Relaxed surfaces of TeSO6 (C2/m)

Miller indices refer to the conventional cell with roughly a = 7.1 Å, b = 6.9 Å, c = 9.1 Å, beta = 91.7°. A slab's termination, or an adsorbate's site, needn't be the most stable one. Unless it was free, the lattice is the bulk crystal's, which may come from another functional.

A (001) slab (24 O, 4 S and 4 Te atoms), relaxed in r2SCAN+D4:
32
Lattice="5.1069 0 0 -0.2186 5.1022 0 0 0 29.8895" pbc="T T F"
O 4.436 0.643 7.155
S 3.91 1.146 8.363
O 2.89 2.124 8.419
O 0.082 1.634 9.184
O 3.26 4.95 9.184
O 1.22 3.724 10.415
O 1.932 1.206 11.033
Te 0.294 2.162 11.046
O 3.766 3.12 11.033
Te 2.741 4.716 11.046
O 4.485 0.596 11.679
O 0.514 2.695 12.913
O 2.218 4.474 12.913
O 2.846 2.166 13.521
S 1.833 3.137 13.688
O 4.715 0.375 14.93
O 1.389 3.562 14.96
S 4.272 0.8 16.201
O 3.259 1.77 16.368
O 0.484 1.242 16.976
O 3.668 4.565 16.976
O 1.619 3.341 18.211
Te 0.704 1.775 18.843
Te 3.145 4.323 18.843
O 2.339 0.817 18.857
O 4.172 2.731 18.857
O 4.885 0.213 19.475
O 0.915 2.303 20.705
O 2.626 4.089 20.705
O 3.214 1.813 21.47
S 2.194 2.79 21.527
O 1.668 3.294 22.735
